Relaxed point defects in AlIn2As3 (Cc)

Each is one defect in a periodic cell, named by the atoms that it adds and removes. Nearby atoms may have rearranged, and its site needn't be the most stable one. Unless it was free, the lattice is the bulk crystal's, which may come from another functional.

One interstitial H atom (Al12As36HIn24, charge +1), relaxed in r2SCAN+rVV10:
73
Lattice="6.2892 10.8832 -0.0007 6.2892 -10.8832 -0.0007 0.0016 0 -13.7326" pbc="T T T"
Al 6.339 -9.666 -13.72
In 4.166 -6.067 -13.705
In 8.402 -6.019 -13.698
Al 6.335 4.832 -13.73
As 6.415 -2.565 -11.303
As 6.423 4.807 -11.253
As 6.422 -9.692 -11.242
As 4.058 -6.103 -11.077
As 8.402 -5.915 -11.071
As 10.372 -2.47 -11.107
As 2.107 -2.293 -11.116
As 3.996 1.206 -11.121
As 8.468 1.349 -11.118
In 6.273 -0.007 -10.965
In 6.289 -7.234 -10.268
In 4.202 -3.614 -10.28
Al 8.393 -3.611 -10.28
Al 2.046 -0.012 -10.29
In 10.562 -0.004 -10.274
Al 8.338 3.645 -10.28
In 4.259 3.683 -10.268
In 6.299 7.266 -10.287
H 6.449 0.257 -8.855
As 8.265 -3.647 -7.834
As 1.965 -0.015 -7.841
As 8.272 3.598 -7.829
As 4.339 -3.661 -7.666
As 10.64 -0.02 -7.652
As 6.294 7.366 -7.666
As 6.29 -7.134 -7.647
As 4.323 3.587 -7.649
As 6.324 0.144 -7.334
Al 6.344 -4.82 -6.853
In 8.411 6.04 -6.868
In 4.148 6.09 -6.86
Al 6.344 9.679 -6.862
In 8.502 -1.258 -6.788
In 4.084 -1.191 -6.839
In 2.107 2.417 -6.838
Al 6.344 2.539 -6.762
In 10.442 2.476 -6.826
As 6.442 -4.8 -4.382
As 6.449 9.697 -4.392
As 6.432 2.481 -4.307
As 8.44 -1.324 -4.173
As 4.092 -1.14 -4.21
As 2.132 2.302 -4.218
As 10.371 2.479 -4.204
As 8.433 5.93 -4.246
As 4.085 6.114 -4.237
In 6.312 -7.255 -3.412
In 4.266 -3.648 -3.441
Al 8.377 -3.641 -3.424
Al 2.077 -0.002 -3.431
In 6.319 0.004 -3.388
In 10.587 -0.017 -3.42
In 4.239 3.633 -3.407
Al 8.385 3.647 -3.405
In 6.321 7.24 -3.432
As 8.283 -3.594 -0.98
As 1.952 0.038 -0.983
As 8.276 3.701 -0.961
As 6.3 -7.351 -0.782
As 4.316 -3.588 -0.821
As 10.647 0.033 -0.801
As 4.317 3.693 -0.789
As 6.301 7.144 -0.805
As 6.305 -0.096 -0.741
Al 6.336 -2.463 -0.05
In 10.452 -2.457 -0.003
In 2.117 -2.4 -0.012
In 4.107 1.201 -0.042
In 8.465 1.259 -0.037

One interstitial H atom (Al12As36HIn24, charge -1), relaxed in r2SCAN+rVV10:
73
Lattice="6.2892 10.8832 -0.0007 6.2892 -10.8832 -0.0007 0.0016 0 -13.7326" pbc="T T T"
In 8.398 1.232 -13.706
As 6.392 -9.689 -11.292
As 6.406 -2.441 -11.287
As 6.419 4.783 -11.292
As 4.046 -6.092 -11.135
As 8.393 -5.915 -11.141
As 10.329 -2.45 -11.132
As 2.088 -2.283 -11.133
As 4.082 1.169 -11.142
As 8.415 1.306 -11.082
Al 2.059 0.042 -10.375
In 6.257 7.255 -10.359
In 6.28 -7.23 -10.318
In 4.226 -3.597 -10.336
Al 8.339 -3.616 -10.324
In 6.281 0.014 -10.263
Al 8.35 3.616 -10.31
In 4.23 3.655 -10.32
In 10.555 0.015 -10.209
As 8.239 -3.646 -7.872
As 1.981 0.048 -7.946
As 8.299 3.503 -7.863
As 6.251 7.238 -7.753
As 6.267 -7.14 -7.691
As 4.299 -3.709 -7.721
As 4.332 3.566 -7.698
As 10.872 -0.197 -7.612
As 6.26 0.039 -7.642
Al 6.313 -4.817 -6.908
In 4.008 -1.238 -6.864
In 8.503 -1.172 -6.942
In 10.474 2.312 -6.92
In 2.105 2.429 -6.908
Al 6.34 2.374 -6.92
In 8.381 5.975 -6.92
In 4.097 6.057 -6.904
Al 6.844 9.368 -6.7
H 1.948 -2.256 -6.148
As 6.409 -4.796 -4.425
As 6.42 2.464 -4.431
As 8.395 -1.328 -4.293
As 2.116 2.288 -4.275
As 10.336 2.49 -4.28
As 8.391 5.938 -4.281
As 4.062 6.115 -4.269
As 6.347 9.758 -4.314
As 4.066 -1.118 -4.233
In 6.289 -7.266 -3.483
In 4.229 -3.627 -3.482
Al 8.346 -3.621 -3.471
In 6.302 0.008 -3.466
In 4.239 3.615 -3.481
Al 8.345 3.642 -3.466
In 6.295 7.278 -3.453
Al 2.043 -0.011 -3.425
In 10.465 0.016 -3.422
As 8.246 -3.572 -1.012
As 1.965 0.071 -0.976
As 8.251 3.663 -1.004
As 4.315 3.679 -0.85
As 6.281 -7.348 -0.849
As 4.309 -3.575 -0.844
As 6.302 -0.094 -0.833
As 10.591 0.057 -0.808
As 6.279 7.148 -0.821
Al 6.309 -9.66 -0.026
In 4.137 -6.07 -0.031
In 8.394 -6.018 -0.039
In 2.099 -2.387 -0.029
Al 6.315 -2.414 -0.031
In 10.426 -2.442 -0.021
In 4.163 1.189 -0.03
Al 6.324 4.826 -0.033

One interstitial H atom (Al12As36HIn24, atomic moments summing to 0.5 μB), loosely relaxed in r2SCAN+rVV10:
73
Lattice="6.2892 10.8832 -0.0007 6.2892 -10.8832 -0.0007 0.0016 0 -13.7326" pbc="T T T"
Al 6.322 -9.656 -13.72
In 4.163 -6.093 -13.712
In 8.412 -6.013 -13.719
In 2.12 -2.387 -13.727
In 10.465 -2.446 -13.727
In 8.412 1.237 -13.72
As 6.411 -9.678 -11.251
As 6.427 -2.455 -11.262
As 6.432 4.816 -11.257
As 4.072 -6.103 -11.088
As 8.412 -5.904 -11.091
As 10.369 -2.452 -11.098
As 2.104 -2.279 -11.102
As 4.063 1.187 -11.116
As 8.397 1.326 -11.095
In 6.306 -7.223 -10.265
In 4.233 -3.598 -10.33
Al 8.371 -3.601 -10.295
Al 2.065 0.03 -10.332
In 6.263 0.006 -10.339
In 10.539 0.038 -10.281
Al 8.357 3.63 -10.306
In 4.256 3.67 -10.291
In 6.292 7.272 -10.277
As 1.951 0.065 -7.9
As 8.291 3.529 -7.857
As 8.276 -3.664 -7.84
As 4.377 -3.733 -7.722
As 10.635 -0.061 -7.661
As 6.426 0.186 -7.698
As 4.348 3.612 -7.665
As 6.341 7.357 -7.657
As 6.313 -7.144 -7.639
H 5.23 -0.503 -7.142
In 8.455 5.955 -6.904
In 4.178 6.11 -6.866
Al 6.382 9.698 -6.885
Al 6.363 -4.834 -6.839
In 8.457 -1.256 -6.834
In 2.151 2.437 -6.833
In 10.472 2.434 -6.844
Al 6.346 2.486 -6.834
In 3.218 -1.741 -6.484
As 6.443 -4.783 -4.367
As 6.456 2.498 -4.372
As 6.474 9.731 -4.395
As 8.472 5.944 -4.259
As 8.47 -1.327 -4.221
As 2.158 2.301 -4.213
As 10.385 2.484 -4.219
As 4.099 6.12 -4.236
As 4.138 -1.105 -4.134
In 6.346 7.258 -3.462
In 6.329 -7.251 -3.431
In 4.281 -3.618 -3.373
Al 8.387 -3.628 -3.42
Al 2.104 0.005 -3.375
In 6.393 0.041 -3.427
In 10.6 -0.009 -3.414
In 4.27 3.632 -3.415
Al 8.397 3.657 -3.422
As 8.279 -3.573 -0.969
As 8.27 3.68 -0.97
As 1.964 0.065 -0.936
As 6.308 -7.346 -0.803
As 4.332 -3.592 -0.758
As 6.311 -0.096 -0.801
As 10.619 0.051 -0.789
As 4.334 3.69 -0.793
As 6.312 7.161 -0.825
Al 6.345 -2.417 -0.005
In 4.166 1.19 -0.01
Al 6.345 4.849 -0.004
